Relaxed surfaces of SmMn7O12 (Im-3)

Miller indices refer to the conventional cell with roughly a = 7.5 Å. A slab's termination, or an adsorbate's site, needn't be the most stable one. Unless it was free, the lattice is the bulk crystal's, which may come from another functional.

A (110) slab (14 Mn, 24 O and 2 Sm atoms, net moment 56 μB), relaxed in r2SCAN with the first 16 atoms held:
40
Lattice="6.4267 0 0 -2.1422 6.0592 0 0 0 25.2623" pbc="T T F"
O 1.577 3.429 11.167
Mn 1.071 1.515 11.269
Mn 4.284 1.515 11.269
Mn 0 4.544 11.269
Mn 3.213 4.544 11.269
O -1.577 5.659 11.37
O -0.565 1.985 12.285
O 2.225 5.931 12.285
O 2.06 1.328 12.977
O 3.719 3.675 12.977
O -0.083 4.603 13.2
Sm 0 0 13.892
Mn 3.213 0 13.892
Mn -1.071 3.03 13.892
Mn 2.142 3.03 13.892
O 4.367 1.456 14.585
O 1.669 0.644 7.823
O 4.234 4.271 7.823
O 4.127 1.626 8.051
Mn 3.223 0.023 8.619
Mn 5.337 3.013 8.619
Mn -2.075 6.012 8.571
Sm 2.309 2.911 8.778
O 0.191 4.409 9.205
O 0.071 1.712 9.455
O 2.694 5.422 9.455
O 2.685 1.052 10.346
O 4.187 3.177 10.346
O 0.542 2.416 14.71
O 2.187 4.743 14.71
O 2.023 0.158 15.48
O 4.81 4.099 15.48
Mn 0.053 4.507 16.441
O 5.994 0.306 16.472
Mn 1.085 1.589 16.541
Mn 3.148 4.507 16.541
Mn 4.389 1.441 16.614
O 2.765 2.589 16.728
O -0.078 2.829 17.276
O 1.591 5.19 17.276

A (211) slab (28 Mn, 48 O and 4 Sm atoms, net moment 112 μB), relaxed in r2SCAN with the first 32 atoms held:
80
Lattice="6.4267 0 0 0 10.4948 0 0 0 28.352" pbc="T T F"
O 2.708 8.887 11.933
O 2.06 6.162 12.216
O 4.367 4.555 12.344
Mn 1.071 2.624 12.403
Mn 4.284 2.624 12.403
Mn 1.071 7.871 12.403
Mn 4.284 7.871 12.403
O 4.202 0.693 12.461
O 0.083 9.58 12.59
O 5.861 6.855 12.873
O 0.565 4.332 13.272
O 2.708 2.522 13.518
O 0.083 1.607 13.789
Sm 2.142 0 13.918
Mn 5.356 0 13.918
Mn 2.142 5.247 13.918
Mn 5.356 5.247 13.918
O 4.202 8.887 14.046
O 1.577 7.972 14.317
O 3.719 6.162 14.563
O 4.85 3.64 14.963
O 4.202 0.915 15.246
Mn 0 2.624 15.432
Mn 3.213 2.624 15.432
Mn 0 7.871 15.432
Mn 3.213 7.871 15.432
O 0.083 9.802 15.374
O 6.344 5.94 15.491
O 2.225 4.332 15.619
O 1.577 1.607 15.902
O 2.708 9.58 16.302
O 4.85 7.77 16.547
O 1.933 1.42 7.853
O 5.989 9.134 7.965
Sm 3.869 10.406 8.035
O 5.633 1.302 8.097
Mn 0.65 0.126 8.21
O 3.625 8.064 8.327
O 0.429 3.616 8.981
Mn 5.22 2.781 9.224
Mn 2.011 2.697 9.281
Mn 5.22 7.995 9.313
O 1.951 9.74 9.305
Mn 2.093 7.781 9.366
O 2.133 5.918 9.54
O 3.616 1.761 9.743
O 4.517 4.472 9.678
O 4.669 9.826 10.175
O 0.415 7.618 10.274
O 4.359 6.91 10.735
Sm 0.126 5.227 10.756
Mn 3.281 5.269 10.826
Mn 3.083 0.072 10.89
O 2.104 3.702 10.969
Mn 6.115 0.341 11.111
O 5.865 2.519 11.314
O 1.57 0.959 11.559
O 2.299 6.827 16.791
Mn 1.122 5.313 16.898
Mn 1.028 0.035 17.042
Mn 4.204 0.056 17.038
O 6.402 3.742 17.002
Sm 4.35 5.313 16.993
O 3.771 2.647 17.4
O 5.828 0.969 17.522
O 0.678 8.906 18.027
O 2.083 0.771 18.328
Mn 2.072 2.619 18.32
O 2.273 4.56 18.262
O 6.393 6.185 18.301
Mn 2.545 8.223 18.331
Mn 5.397 2.589 18.456
Mn 5.481 7.963 18.482
O 4.247 9.403 18.542
O 3.9 6.88 19.025
O 4.816 4.246 19.334
O 0.573 2.85 19.475
Mn 0.23 4.797 19.676
Mn 3.227 5.282 19.914
O 1.577 5.435 20.694

A (321) slab (42 Mn, 72 O and 6 Sm atoms, net moment 168 μB), relaxed in r2SCAN with the first 52 atoms held:
120
Lattice="6.4267 0 0 -2.1422 16.0311 0 0 0 29.3358" pbc="T T F"
O 4.85 11.713 11.958
O 3.719 0.058 12.144
O 2.225 10.763 12.052
O 2.708 13.537 12.06
O 4.367 2.788 12.381
O 2.06 4.391 12.558
Mn 2.142 6.298 12.866
Mn 5.356 6.298 12.866
Mn 1.071 14.313 12.866
Mn 4.284 14.313 12.866
O 2.225 8.205 13.174
O -0.083 9.808 13.351
O 0.565 12.537 13.588
O 2.06 1.832 13.68
O -0.565 15.09 13.672
O 5.861 0.883 13.774
Sm 0 3.435 13.858
Mn 3.213 3.435 13.858
O 0.565 5.988 13.942
Mn -1.071 11.451 13.858
Mn 2.142 11.451 13.858
O 4.367 5.038 14.035
O 4.85 7.812 14.043
O 3.719 10.364 14.127
O 4.367 13.093 14.364
O 2.06 14.696 14.542
Mn 1.071 0.573 14.849
Mn 4.284 0.573 14.849
Mn 0 8.588 14.849
Mn 3.213 8.588 14.849
O 4.367 2.48 15.157
O 2.06 4.083 15.335
O 2.708 6.812 15.572
O 1.577 9.365 15.656
O 2.06 12.138 15.663
Mn 1.071 5.725 15.841
Mn 4.284 5.725 15.841
O -0.565 11.188 15.757
Sm 0 13.741 15.841
Mn 3.213 13.741 15.841
O 2.708 0.262 15.925
O 0.565 2.086 16.026
O 4.367 15.344 16.019
O -0.565 4.639 16.11
O 0.083 7.368 16.347
O 4.202 8.971 16.525
Mn 2.142 2.863 16.833
Mn 5.356 2.863 16.833
Mn 1.071 10.878 16.833
Mn 4.284 10.878 16.833
O 4.367 12.786 17.14
O 2.06 14.388 17.318
O 3.827 3.161 7.771
O 1.459 2.016 7.911
Sm 1.721 4.388 8.068
O -0.218 5.92 8.182
Mn 4.925 4.582 8.279
O 3.481 5.753 8.415
O 4.151 15.723 8.698
Mn -0.101 1.563 8.866
Mn 3.054 1.775 8.871
O -0.2 3.509 9.167
O 4.714 7.889 9.694
O 4.676 1.3 9.799
Mn -0.14 6.915 9.817
Mn 3.071 7.033 9.771
O 4.131 13.323 9.779
O 1.664 12.352 9.896
Mn -1.131 14.83 9.867
O 2.241 0.338 9.957
Sm 2.286 14.817 10.045
O 2.486 3.414 10.068
O 1.471 5.917 10.101
O 2.379 8.61 10.536
O -0.019 10.101 10.698
Mn 0.913 4.056 10.895
Mn 0.095 11.975 10.878
Mn 3.218 12.035 10.863
O 0.058 13.918 11.089
Mn 3.933 4.299 11.151
O 4.163 15.611 11.449
O 0.503 2.227 11.597
O -0.591 4.83 11.704
O -0.04 7.62 11.656
Mn 2.065 1.072 11.845
O 3.722 6.42 11.788
Sm 4.425 9.121 11.764
Mn 1.135 9.182 11.812
Mn 5.288 1.194 11.864
O 4.951 1.09 17.539
O 3.719 3.71 17.507
O 4.259 6.527 17.586
Mn 3.308 0.076 17.829
Mn 0.318 0.235 17.834
O 1.634 5.379 17.759
Mn -1.018 8.081 17.784
O 2.706 10.56 17.827
Sm 2.214 8.052 17.872
O 0.142 9.594 17.968
O 2.102 1.474 18.141
O 0.562 12.383 18.106
O -0.403 14.907 18.183
O -0.078 3.345 18.29
Mn -0.071 5.146 18.647
Mn 3.261 5.093 18.773
Mn 2.265 13.137 18.791
Mn -1.132 13.217 18.891
O 0.127 7.079 18.972
O 4.263 8.672 19.313
O 3.751 14.008 19.442
Mn 0.443 10.684 19.687
O -1.426 11.441 19.687
O 4.855 5.157 19.825
Mn 3.376 10.39 19.846
O 2.68 6.566 19.952
O 1.773 9.234 20.131
O 2.146 11.806 20.143
Mn 4.522 7.03 20.398
Mn 1.09 7.483 20.722
O -0.561 7.458 21.524

A (310) slab (35 Mn, 60 O and 5 Sm atoms, net moment 140 μB), relaxed in r2SCAN with the first 40 atoms held:
100
Lattice="7.421 0 0 -3.7105 11.7336 0 0 0 27.0941" pbc="T T F"
Mn 1.855 0 11.659
Mn 5.566 0 11.659
Mn 0 5.867 11.659
Mn 3.71 5.867 11.659
O 0 0.219 12.324
O 3.71 4.094 12.432
O -1.437 8.159 12.423
O 1.437 8.159 12.423
O 2.417 1.628 12.643
O 5.004 1.628 12.643
Mn 1.855 3.52 12.833
Mn 5.566 3.52 12.833
Mn 0 9.387 12.833
Sm 3.71 9.387 12.833
O -1.294 5.412 13.023
O 1.294 5.412 13.023
O 0 2.946 13.233
O -1.437 10.614 13.242
O 1.437 10.614 13.242
O 3.71 6.821 13.341
Mn 0 1.173 14.006
Mn 3.71 1.173 14.006
Mn -1.855 7.04 14.006
Mn 1.855 7.04 14.006
O 0 7.259 14.671
O 2.273 3.466 14.77
O 5.148 3.466 14.77
O 3.71 11.134 14.779
O -2.417 8.668 14.989
O 2.417 8.668 14.989
Sm 0 4.693 15.179
Mn 3.71 4.693 15.179
Mn -1.855 10.56 15.179
Mn 1.855 10.56 15.179
O 2.417 0.719 15.369
O 5.004 0.719 15.369
O 2.273 5.921 15.588
O 5.148 5.921 15.588
O 0 9.986 15.58
O 0 2.128 15.688
O 2.191 5.823 7.904
O 5.23 5.823 7.904
O 0 1.732 8.088
Mn 1.739 1.201 8.238
Mn 5.682 1.201 8.238
O -2.203 11.092 8.232
O 2.203 11.092 8.232
Sm 0 6.894 8.371
Mn 3.71 6.918 8.36
O 3.71 0.805 8.47
O 2.325 3.049 8.563
O 5.096 3.049 8.563
O -2.335 8.225 8.708
O 2.335 8.225 8.708
O 0 4.661 8.76
Mn 0 10.728 9.13
Mn 1.838 4.628 9.24
Mn 5.583 4.628 9.24
Mn 3.71 10.464 9.209
O 0 8.809 9.904
O 3.71 4.931 9.961
O 1.46 1.133 10.256
O 5.961 1.133 10.256
Mn 0 2.396 10.433
Sm 3.71 2.371 10.386
O -1.312 6.366 10.367
O 1.312 6.366 10.367
Mn -1.867 8.242 10.463
Mn 1.867 8.242 10.463
O -2.435 10.056 10.738
O 2.435 10.056 10.738
O 1.393 3.651 10.914
O 6.027 3.651 10.914
O 3.71 7.656 10.943
O 0 11.532 11.014
Mn 3.71 8.153 16.319
Mn 1.863 2.313 16.387
Mn 5.558 2.313 16.387
Mn 0 8.189 16.538
O 3.71 2.291 17.113
O -2.209 10.595 17.053
O 2.209 10.595 17.053
O 0 6.293 17.251
Sm 0 11.657 17.329
O 1.505 4.011 17.586
O 5.916 4.011 17.586
Mn 1.886 5.937 17.618
Mn 5.535 5.937 17.618
O -2.252 7.804 17.576
O 2.252 7.804 17.576
Mn 3.71 11.696 17.692
O 1.334 1.282 18.056
O 6.087 1.282 18.056
O 3.71 5.579 18.291
Mn 0 2.851 18.419
Mn 3.71 3.698 18.377
O 0 9.55 18.477
Mn -1.988 9.415 18.72
Mn 1.988 9.415 18.72
O 3.71 10.081 19.238
